Relaxed structures from a DFT study of the reaction CH2CH(CH3)2* → H* + CH2C(CH3)2(g) (β-hydride elimination; the group's β H atom goes to a surface Si atom that is two bonds from its site) at the two atoms of one dimer (Si-CH2CH(CH3)2 and Si-H) on otherwise clean Si(001)-2×1

They can include metastable forms and reference structures, such as a clean host or a free molecule. Learned potentials proposed many of the starting structures, and made any amorphous part.

A slab (C4H42Si112), relaxed in r2SCAN+rVV10 with the first 64 atoms held:
158
Lattice="15.3748 0 0 0 15.3748 0 0 0 25" pbc="T T F"
H 1.922 0.789 6
H 5.766 0.789 6
H 9.609 0.789 6
H 13.453 0.789 6
H 1.922 3.055 6
H 5.766 3.055 6
H 9.609 3.055 6
H 13.453 3.055 6
H 1.922 4.633 6
H 5.766 4.633 6
H 9.609 4.633 6
H 13.453 4.633 6
H 1.922 6.899 6
H 5.766 6.899 6
H 9.609 6.899 6
H 13.453 6.899 6
H 1.922 8.476 6
H 5.766 8.476 6
H 9.609 8.476 6
H 13.453 8.476 6
H 1.922 10.742 6
H 5.766 10.742 6
H 9.609 10.742 6
H 13.453 10.742 6
H 1.922 12.32 6
H 5.766 12.32 6
H 9.609 12.32 6
H 13.453 12.32 6
H 1.922 14.586 6
H 5.766 14.586 6
H 9.609 14.586 6
H 13.453 14.586 6
Si 1.922 1.922 6.968
Si 5.766 1.922 6.968
Si 9.609 1.922 6.968
Si 13.453 1.922 6.968
Si 1.922 5.766 6.968
Si 5.766 5.766 6.968
Si 9.609 5.766 6.968
Si 13.453 5.766 6.968
Si 1.922 9.609 6.968
Si 5.766 9.609 6.968
Si 9.609 9.609 6.968
Si 13.453 9.609 6.968
Si 1.922 13.453 6.968
Si 5.766 13.453 6.968
Si 9.609 13.453 6.968
Si 13.453 13.453 6.968
Si 0 1.922 8.327
Si 3.844 1.922 8.327
Si 7.687 1.922 8.327
Si 11.531 1.922 8.327
Si 0 5.766 8.327
Si 3.844 5.766 8.327
Si 7.687 5.766 8.327
Si 11.531 5.766 8.327
Si 0 9.609 8.327
Si 3.844 9.609 8.327
Si 7.687 9.609 8.327
Si 11.531 9.609 8.327
Si 0 13.453 8.327
Si 3.844 13.453 8.327
Si 7.687 13.453 8.327
Si 11.531 13.453 8.327
Si 3.861 0 9.687
Si 7.623 0 9.682
Si 11.545 0 9.687
Si 15.31 0 9.682
Si 3.905 3.842 9.679
Si 7.675 3.842 9.686
Si 11.591 3.844 9.686
Si 15.355 3.843 9.686
Si 3.86 7.688 9.684
Si 7.629 7.688 9.678
Si 11.559 7.688 9.678
Si 15.311 7.687 9.681
Si 3.905 11.532 9.68
Si 7.673 11.532 9.687
Si 11.586 11.529 9.689
Si 15.352 11.532 9.685
Si 1.89 0.002 10.941
Si 1.952 3.844 10.938
Si 1.891 7.688 10.94
Si 9.59 7.688 10.924
Si 1.949 11.535 10.936
Si 9.575 15.373 10.944
Si 9.637 3.846 10.954
Si 9.632 11.522 10.961
Si 5.739 -0.001 11.145
Si 13.424 0.001 11.142
Si 5.791 3.836 11.132
Si 13.48 3.846 11.145
Si 5.743 7.688 11.133
Si 13.431 7.687 11.144
Si 5.792 11.536 11.136
Si 13.477 11.529 11.144
Si 1.926 1.924 12.267
Si 9.61 1.918 12.277
Si 1.925 5.765 12.266
Si 9.65 5.778 12.254
Si 1.921 9.614 12.261
Si 9.64 9.589 12.268
Si 1.923 13.454 12.266
Si 9.607 13.454 12.278
Si 5.76 5.76 12.528
Si 5.761 9.612 12.538
Si 13.454 13.455 12.55
Si 5.769 1.921 12.554
Si 13.457 1.922 12.552
Si 13.45 5.765 12.555
Si 13.446 9.61 12.555
Si 5.769 13.453 12.554
Si 7.804 5.816 13.742
Si 0.111 1.817 13.804
Si 7.794 1.805 13.818
Si 3.74 2.032 13.805
Si 11.431 2.022 13.81
Si 3.742 5.657 13.799
Si 11.416 5.719 13.797
Si 0.108 5.873 13.8
Si 0.105 9.502 13.796
Si 7.799 9.553 13.773
Si 3.735 9.723 13.793
Si 11.414 9.657 13.801
Si 3.737 13.348 13.803
Si 11.429 13.357 13.808
Si 0.107 13.561 13.801
Si 7.793 13.57 13.82
Si 2.855 0.002 14.54
Si 10.538 0.002 14.55
Si 0.997 3.847 14.539
Si 8.72 3.818 14.525
Si 2.861 7.69 14.528
Si 0.989 11.53 14.531
Si 8.718 11.558 14.535
Si 10.871 7.687 14.981
Si 8.467 7.673 15.051
Si 10.93 3.866 15.223
Si 10.929 11.513 15.222
Si 0.631 0 15.261
Si 8.312 0.001 15.282
Si 3.224 3.848 15.267
Si 0.639 7.689 15.255
Si 3.214 11.532 15.259
H 5.823 6.985 15.951
H 5.966 9.491 16.1
H 11.385 7.683 16.384
C 7.751 7.485 16.792
C 6.213 7.458 16.866
C 5.65 8.872 16.945
H 4.557 8.869 16.958
H 8.166 6.537 17.156
H 8.151 8.266 17.448
H 5.989 9.366 17.86
H 6.081 5.59 17.97
C 5.734 6.622 18.05
H 4.643 6.606 18.101
H 6.111 7.036 18.989

A slab (C4H42Si112), relaxed in r2SCAN+rVV10 with the first 64 atoms held:
158
Lattice="15.3748 0 0 0 15.3748 0 0 0 27.5" pbc="T T F"
H 1.922 0.789 6
H 5.766 0.789 6
H 9.609 0.789 6
H 13.453 0.789 6
H 1.922 3.055 6
H 5.766 3.055 6
H 9.609 3.055 6
H 13.453 3.055 6
H 1.922 4.633 6
H 5.766 4.633 6
H 9.609 4.633 6
H 13.453 4.633 6
H 1.922 6.899 6
H 5.766 6.899 6
H 9.609 6.899 6
H 13.453 6.899 6
H 1.922 8.476 6
H 5.766 8.476 6
H 9.609 8.476 6
H 13.453 8.476 6
H 1.922 10.742 6
H 5.766 10.742 6
H 9.609 10.742 6
H 13.453 10.742 6
H 1.922 12.32 6
H 5.766 12.32 6
H 9.609 12.32 6
H 13.453 12.32 6
H 1.922 14.586 6
H 5.766 14.586 6
H 9.609 14.586 6
H 13.453 14.586 6
Si 1.922 1.922 6.968
Si 5.766 1.922 6.968
Si 9.609 1.922 6.968
Si 13.453 1.922 6.968
Si 1.922 5.766 6.968
Si 5.766 5.766 6.968
Si 9.609 5.766 6.968
Si 13.453 5.766 6.968
Si 1.922 9.609 6.968
Si 5.766 9.609 6.968
Si 9.609 9.609 6.968
Si 13.453 9.609 6.968
Si 1.922 13.453 6.968
Si 5.766 13.453 6.968
Si 9.609 13.453 6.968
Si 13.453 13.453 6.968
Si 0 1.922 8.327
Si 3.844 1.922 8.327
Si 7.687 1.922 8.327
Si 11.531 1.922 8.327
Si 0 5.766 8.327
Si 3.844 5.766 8.327
Si 7.687 5.766 8.327
Si 11.531 5.766 8.327
Si 0 9.609 8.327
Si 3.844 9.609 8.327
Si 7.687 9.609 8.327
Si 11.531 9.609 8.327
Si 0 13.453 8.327
Si 3.844 13.453 8.327
Si 7.687 13.453 8.327
Si 11.531 13.453 8.327
Si 3.862 0 9.688
Si 7.623 0 9.683
Si 11.545 0 9.686
Si 15.31 0.001 9.681
Si 3.906 3.842 9.679
Si 7.673 3.842 9.687
Si 11.59 3.844 9.686
Si 15.356 3.844 9.685
Si 3.86 7.688 9.686
Si 7.628 7.688 9.678
Si 11.558 7.688 9.678
Si 15.312 7.687 9.681
Si 3.906 11.533 9.681
Si 7.672 11.532 9.688
Si 11.585 11.529 9.689
Si 15.354 11.532 9.684
Si 1.89 0.002 10.94
Si 9.575 -0.002 10.944
Si 1.953 3.845 10.938
Si 1.89 7.689 10.941
Si 9.589 7.687 10.924
Si 1.949 11.534 10.936
Si 9.636 3.846 10.954
Si 9.631 11.522 10.961
Si 5.74 -0.001 11.148
Si 13.424 0.002 11.139
Si 5.791 3.835 11.135
Si 13.48 3.847 11.142
Si 5.742 7.689 11.135
Si 13.431 7.687 11.142
Si 5.792 11.537 11.139
Si 13.478 11.528 11.141
Si 1.924 1.924 12.266
Si 9.611 1.918 12.277
Si 1.924 5.766 12.268
Si 9.65 5.778 12.254
Si 1.918 9.615 12.263
Si 9.639 9.588 12.267
Si 1.92 13.454 12.266
Si 9.608 13.454 12.278
Si 13.457 1.924 12.547
Si 5.76 5.76 12.531
Si 5.761 9.613 12.542
Si 13.455 13.454 12.544
Si 5.77 1.92 12.56
Si 13.449 5.765 12.553
Si 13.446 9.61 12.551
Si 5.77 13.453 12.561
Si 7.805 5.815 13.744
Si 0.108 1.818 13.801
Si 7.798 1.803 13.822
Si 3.737 2.03 13.806
Si 11.434 2.026 13.808
Si 3.741 5.658 13.801
Si 11.416 5.718 13.796
Si 0.106 5.872 13.8
Si 0.101 9.505 13.798
Si 7.8 9.553 13.776
Si 3.732 9.723 13.794
Si 11.415 9.654 13.796
Si 3.734 13.35 13.804
Si 11.434 13.355 13.803
Si 0.103 13.562 13.8
Si 7.798 13.569 13.825
Si 2.841 0.003 14.537
Si 0.994 3.847 14.539
Si 8.725 3.817 14.526
Si 2.857 7.69 14.53
Si 0.985 11.532 14.533
Si 8.727 11.557 14.537
Si 10.554 0.003 14.551
Si 10.875 7.686 14.98
Si 8.471 7.672 15.051
Si 10.935 3.867 15.226
Si 10.941 11.511 15.219
Si 0.617 0.002 15.263
Si 8.329 0 15.284
Si 3.221 3.847 15.267
Si 0.634 7.689 15.254
Si 3.211 11.533 15.26
H 5.83 6.957 15.966
H 5.955 9.466 16.084
H 11.392 7.683 16.382
C 7.758 7.482 16.794
C 6.221 7.445 16.874
C 5.647 8.855 16.938
H 4.554 8.843 16.957
H 8.181 6.537 17.159
H 8.155 8.266 17.448
H 5.986 9.363 17.846
H 6.109 5.59 18.003
H 4.663 6.596 18.127
C 5.754 6.62 18.07
H 6.132 7.049 19.003

A slab (H34Si112), relaxed in r2SCAN+rVV10 with the first 64 atoms held:
146
Lattice="15.3748 0 0 0 15.3748 0 0 0 27.5" pbc="T T F"
H 1.922 0.789 6
H 5.766 0.789 6
H 9.609 0.789 6
H 13.453 0.789 6
H 1.922 3.055 6
H 5.766 3.055 6
H 9.609 3.055 6
H 13.453 3.055 6
H 1.922 4.633 6
H 5.766 4.633 6
H 9.609 4.633 6
H 13.453 4.633 6
H 1.922 6.899 6
H 5.766 6.899 6
H 9.609 6.899 6
H 13.453 6.899 6
H 1.922 8.476 6
H 5.766 8.476 6
H 9.609 8.476 6
H 13.453 8.476 6
H 1.922 10.742 6
H 5.766 10.742 6
H 9.609 10.742 6
H 13.453 10.742 6
H 1.922 12.32 6
H 5.766 12.32 6
H 9.609 12.32 6
H 13.453 12.32 6
H 1.922 14.586 6
H 5.766 14.586 6
H 9.609 14.586 6
H 13.453 14.586 6
Si 1.922 1.922 6.968
Si 5.766 1.922 6.968
Si 9.609 1.922 6.968
Si 13.453 1.922 6.968
Si 1.922 5.766 6.968
Si 5.766 5.766 6.968
Si 9.609 5.766 6.968
Si 13.453 5.766 6.968
Si 1.922 9.609 6.968
Si 5.766 9.609 6.968
Si 9.609 9.609 6.968
Si 13.453 9.609 6.968
Si 1.922 13.453 6.968
Si 5.766 13.453 6.968
Si 9.609 13.453 6.968
Si 13.453 13.453 6.968
Si 0 1.922 8.327
Si 3.844 1.922 8.327
Si 7.687 1.922 8.327
Si 11.531 1.922 8.327
Si 0 5.766 8.327
Si 3.844 5.766 8.327
Si 7.687 5.766 8.327
Si 11.531 5.766 8.327
Si 0 9.609 8.327
Si 3.844 9.609 8.327
Si 7.687 9.609 8.327
Si 11.531 9.609 8.327
Si 0 13.453 8.327
Si 3.844 13.453 8.327
Si 7.687 13.453 8.327
Si 11.531 13.453 8.327
Si 3.866 0.001 9.691
Si 7.632 0.001 9.69
Si 11.543 -0.001 9.693
Si 15.31 0.001 9.682
Si 3.9 3.841 9.675
Si 7.672 3.843 9.69
Si 15.355 3.843 9.684
Si 11.584 3.85 9.693
Si 3.86 7.687 9.681
Si 7.637 7.687 9.681
Si 11.564 7.687 9.678
Si 15.316 7.688 9.679
Si 3.895 11.535 9.672
Si 7.667 11.529 9.682
Si 11.586 11.526 9.687
Si 15.353 11.532 9.68
Si 1.891 0.003 10.94
Si 1.951 3.841 10.937
Si 1.894 7.686 10.94
Si 9.6 7.669 10.932
Si 1.947 11.536 10.936
Si 9.58 0.009 10.966
Si 9.627 3.834 10.971
Si 9.624 11.524 10.956
Si 13.426 0.007 11.143
Si 5.782 3.825 11.126
Si 13.482 3.841 11.14
Si 5.746 7.681 11.126
Si 13.437 7.683 11.141
Si 13.481 11.536 11.138
Si 5.78 11.551 11.119
Si 5.747 0.011 11.152
Si 1.926 1.923 12.271
Si 9.606 1.915 12.311
Si 1.924 5.763 12.264
Si 9.665 5.781 12.286
Si 1.923 9.613 12.258
Si 9.676 9.577 12.264
Si 9.616 13.447 12.285
Si 1.922 13.454 12.266
Si 5.744 5.752 12.516
Si 13.452 5.76 12.545
Si 5.717 9.622 12.5
Si 13.468 9.615 12.538
Si 13.457 13.457 12.546
Si 5.79 1.929 12.574
Si 13.444 1.925 12.556
Si 5.763 13.455 12.55
Si 7.741 9.64 13.735
Si 0.104 1.816 13.8
Si 7.826 1.909 13.825
Si 3.747 2.034 13.802
Si 11.437 2.078 13.835
Si 3.738 5.647 13.8
Si 7.767 5.655 13.752
Si 11.443 5.657 13.814
Si 0.107 5.866 13.793
Si 0.115 9.506 13.795
Si 3.726 9.728 13.801
Si 11.454 9.682 13.801
Si 3.735 13.348 13.802
Si 11.435 13.37 13.801
Si 0.107 13.563 13.804
Si 7.785 13.578 13.816
Si 2.859 0.007 14.536
Si 10.565 0.041 14.526
Si 0.992 3.84 14.537
Si 2.865 7.684 14.526
Si 8.615 7.657 14.507
Si 0.994 11.536 14.538
Si 8.763 11.589 14.528
Si 10.957 7.676 14.937
Si 8.537 3.822 15.035
Si 8.341 0.035 15.197
Si 0.642 7.684 15.243
Si 10.969 11.526 15.236
Si 0.635 0.003 15.258
Si 3.217 3.84 15.267
Si 10.958 3.873 15.323
Si 3.22 11.539 15.27
H 7.839 3.902 16.353
H 11.209 7.691 16.407

A slab (H36Si112), relaxed in r2SCAN+rVV10 with the first 64 atoms held:
148
Lattice="15.3748 0 0 0 15.3748 0 0 0 27.5" pbc="T T F"
H 1.922 0.789 6
H 5.766 0.789 6
H 9.609 0.789 6
H 13.453 0.789 6
H 1.922 3.055 6
H 5.766 3.055 6
H 9.609 3.055 6
H 13.453 3.055 6
H 1.922 4.633 6
H 5.766 4.633 6
H 9.609 4.633 6
H 13.453 4.633 6
H 1.922 6.899 6
H 5.766 6.899 6
H 9.609 6.899 6
H 13.453 6.899 6
H 1.922 8.476 6
H 5.766 8.476 6
H 9.609 8.476 6
H 13.453 8.476 6
H 1.922 10.742 6
H 5.766 10.742 6
H 9.609 10.742 6
H 13.453 10.742 6
H 1.922 12.32 6
H 5.766 12.32 6
H 9.609 12.32 6
H 13.453 12.32 6
H 1.922 14.586 6
H 5.766 14.586 6
H 9.609 14.586 6
H 13.453 14.586 6
Si 1.922 1.922 6.968
Si 5.766 1.922 6.968
Si 9.609 1.922 6.968
Si 13.453 1.922 6.968
Si 1.922 5.766 6.968
Si 5.766 5.766 6.968
Si 9.609 5.766 6.968
Si 13.453 5.766 6.968
Si 1.922 9.609 6.968
Si 5.766 9.609 6.968
Si 9.609 9.609 6.968
Si 13.453 9.609 6.968
Si 1.922 13.453 6.968
Si 5.766 13.453 6.968
Si 9.609 13.453 6.968
Si 13.453 13.453 6.968
Si 0 1.922 8.327
Si 3.844 1.922 8.327
Si 7.687 1.922 8.327
Si 11.531 1.922 8.327
Si 0 5.766 8.327
Si 3.844 5.766 8.327
Si 7.687 5.766 8.327
Si 11.531 5.766 8.327
Si 0 9.609 8.327
Si 3.844 9.609 8.327
Si 7.687 9.609 8.327
Si 11.531 9.609 8.327
Si 0 13.453 8.327
Si 3.844 13.453 8.327
Si 7.687 13.453 8.327
Si 11.531 13.453 8.327
Si 3.865 0 9.687
Si 7.631 0.001 9.687
Si 11.545 -0.001 9.687
Si 3.903 3.842 9.679
Si 7.663 3.844 9.681
Si 11.584 3.846 9.684
Si 15.355 3.844 9.685
Si 3.863 7.687 9.684
Si 7.636 7.685 9.684
Si 11.556 7.687 9.681
Si 15.315 7.689 9.679
Si 3.903 11.533 9.678
Si 7.674 11.533 9.686
Si 11.587 11.53 9.688
Si 15.352 11.531 9.688
Si 15.315 15.373 9.679
Si 1.893 0 10.939
Si 1.951 3.843 10.939
Si 9.625 3.854 10.943
Si 1.893 7.688 10.938
Si 9.595 7.677 10.943
Si 1.95 11.532 10.939
Si 9.584 0.004 10.958
Si 9.634 11.527 10.958
Si 5.743 0.004 11.146
Si 5.785 3.839 11.135
Si 13.474 3.846 11.137
Si 5.745 7.685 11.136
Si 13.433 7.693 11.137
Si 5.789 11.539 11.132
Si 13.475 11.528 11.149
Si 13.428 15.366 11.134
Si 1.926 1.921 12.267
Si 9.577 1.936 12.262
Si 1.923 5.766 12.265
Si 9.61 5.766 12.27
Si 1.922 9.61 12.265
Si 9.641 9.596 12.263
Si 1.924 13.453 12.266
Si 9.607 13.453 12.29
Si 13.466 1.914 12.532
Si 5.763 5.762 12.538
Si 13.457 5.769 12.54
Si 5.752 9.616 12.528
Si 5.775 1.924 12.557
Si 13.443 9.608 12.559
Si 5.765 13.453 12.552
Si 13.45 13.452 12.556
Si 0.109 1.81 13.801
Si 7.811 1.875 13.802
Si 3.742 2.029 13.802
Si 11.426 1.955 13.753
Si 3.739 5.656 13.797
Si 7.8 5.766 13.769
Si 11.419 5.766 13.77
Si 0.106 5.874 13.797
Si 0.105 9.5 13.797
Si 7.79 9.576 13.752
Si 3.737 9.72 13.8
Si 11.406 9.66 13.805
Si 3.738 13.348 13.804
Si 11.428 13.339 13.828
Si 0.109 13.558 13.801
Si 7.785 13.567 13.824
Si 2.856 0.002 14.54
Si 0.989 3.843 14.53
Si 2.859 7.687 14.532
Si 0.993 11.527 14.533
Si 8.716 11.562 14.546
Si 10.492 15.345 14.544
Si 8.379 3.834 14.988
Si 10.783 3.852 14.996
Si 8.434 7.68 14.995
Si 10.839 7.698 14.988
Si 8.278 0.03 15.241
Si 10.928 11.502 15.246
Si 3.212 3.844 15.256
Si 0.635 7.687 15.255
Si 3.217 11.532 15.262
Si 0.629 15.371 15.261
H 11.34 3.829 16.38
H 7.862 3.853 16.388
H 7.876 7.704 16.378
H 11.355 7.677 16.389

A slab (H34Si112), relaxed in r2SCAN+rVV10 with the first 64 atoms held:
146
Lattice="15.3748 0 0 0 15.3748 0 0 0 27.5" pbc="T T F"
H 1.922 0.789 6
H 5.766 0.789 6
H 9.609 0.789 6
H 13.453 0.789 6
H 1.922 3.055 6
H 5.766 3.055 6
H 9.609 3.055 6
H 13.453 3.055 6
H 1.922 4.633 6
H 5.766 4.633 6
H 9.609 4.633 6
H 13.453 4.633 6
H 1.922 6.899 6
H 5.766 6.899 6
H 9.609 6.899 6
H 13.453 6.899 6
H 1.922 8.476 6
H 5.766 8.476 6
H 9.609 8.476 6
H 13.453 8.476 6
H 1.922 10.742 6
H 5.766 10.742 6
H 9.609 10.742 6
H 13.453 10.742 6
H 1.922 12.32 6
H 5.766 12.32 6
H 9.609 12.32 6
H 13.453 12.32 6
H 1.922 14.586 6
H 5.766 14.586 6
H 9.609 14.586 6
H 13.453 14.586 6
Si 1.922 1.922 6.968
Si 5.766 1.922 6.968
Si 9.609 1.922 6.968
Si 13.453 1.922 6.968
Si 1.922 5.766 6.968
Si 5.766 5.766 6.968
Si 9.609 5.766 6.968
Si 13.453 5.766 6.968
Si 1.922 9.609 6.968
Si 5.766 9.609 6.968
Si 9.609 9.609 6.968
Si 13.453 9.609 6.968
Si 1.922 13.453 6.968
Si 5.766 13.453 6.968
Si 9.609 13.453 6.968
Si 13.453 13.453 6.968
Si 0 1.922 8.327
Si 3.844 1.922 8.327
Si 7.687 1.922 8.327
Si 11.531 1.922 8.327
Si 0 5.766 8.327
Si 3.844 5.766 8.327
Si 7.687 5.766 8.327
Si 11.531 5.766 8.327
Si 0 9.609 8.327
Si 3.844 9.609 8.327
Si 7.687 9.609 8.327
Si 11.531 9.609 8.327
Si 0 13.453 8.327
Si 3.844 13.453 8.327
Si 7.687 13.453 8.327
Si 11.531 13.453 8.327
Si 3.865 -0.001 9.686
Si 7.63 0.001 9.687
Si 11.545 -0.001 9.687
Si 3.904 3.842 9.679
Si 7.668 3.844 9.685
Si 11.584 3.845 9.685
Si 15.357 3.843 9.684
Si 3.861 7.688 9.683
Si 7.634 7.686 9.684
Si 11.551 7.687 9.684
Si 15.314 7.689 9.678
Si 3.903 11.533 9.678
Si 7.673 11.532 9.686
Si 11.588 11.529 9.687
Si 15.354 11.532 9.686
Si 15.316 15.373 9.678
Si 1.893 -0.001 10.939
Si 1.952 3.843 10.939
Si 1.892 7.689 10.939
Si 1.95 11.532 10.939
Si 9.584 0.005 10.956
Si 9.63 3.85 10.952
Si 9.589 7.681 10.951
Si 9.634 11.526 10.956
Si 5.742 0.002 11.145
Si 5.786 3.836 11.136
Si 13.477 3.845 11.134
Si 5.742 7.686 11.134
Si 13.432 7.695 11.135
Si 5.789 11.54 11.132
Si 13.477 11.529 11.145
Si 13.43 15.366 11.132
Si 1.925 1.921 12.265
Si 9.577 1.931 12.274
Si 1.922 5.766 12.264
Si 9.61 5.766 12.279
Si 1.919 9.611 12.266
Si 9.642 9.599 12.273
Si 1.921 13.453 12.267
Si 9.608 13.453 12.281
Si 13.473 1.914 12.528
Si 5.754 5.763 12.534
Si 13.465 5.768 12.534
Si 5.745 9.617 12.528
Si 5.773 1.92 12.557
Si 13.446 9.611 12.557
Si 5.766 13.453 12.553
Si 13.453 13.453 12.553
Si 0.112 1.808 13.802
Si 7.804 1.862 13.806
Si 3.74 2.029 13.8
Si 11.443 1.952 13.762
Si 3.736 5.657 13.798
Si 7.784 5.757 13.768
Si 11.435 5.774 13.768
Si 0.108 5.874 13.798
Si 0.104 9.502 13.8
Si 7.776 9.58 13.761
Si 3.732 9.722 13.802
Si 11.414 9.669 13.806
Si 3.736 13.347 13.803
Si 11.428 13.34 13.816
Si 0.107 13.558 13.803
Si 7.79 13.566 13.816
Si 2.853 0.002 14.538
Si 0.988 3.842 14.532
Si 2.856 7.688 14.532
Si 0.99 11.528 14.538
Si 8.718 11.561 14.543
Si 10.5 15.346 14.544
Si 10.761 3.854 14.938
Si 8.459 7.677 14.937
Si 8.365 3.825 14.986
Si 10.855 7.706 14.987
Si 8.286 0.021 15.245
Si 10.933 11.51 15.243
Si 3.211 3.843 15.257
Si 0.633 7.688 15.257
Si 3.215 11.534 15.265
Si 0.628 15.371 15.266
H 7.857 3.85 16.388
H 11.363 7.682 16.388
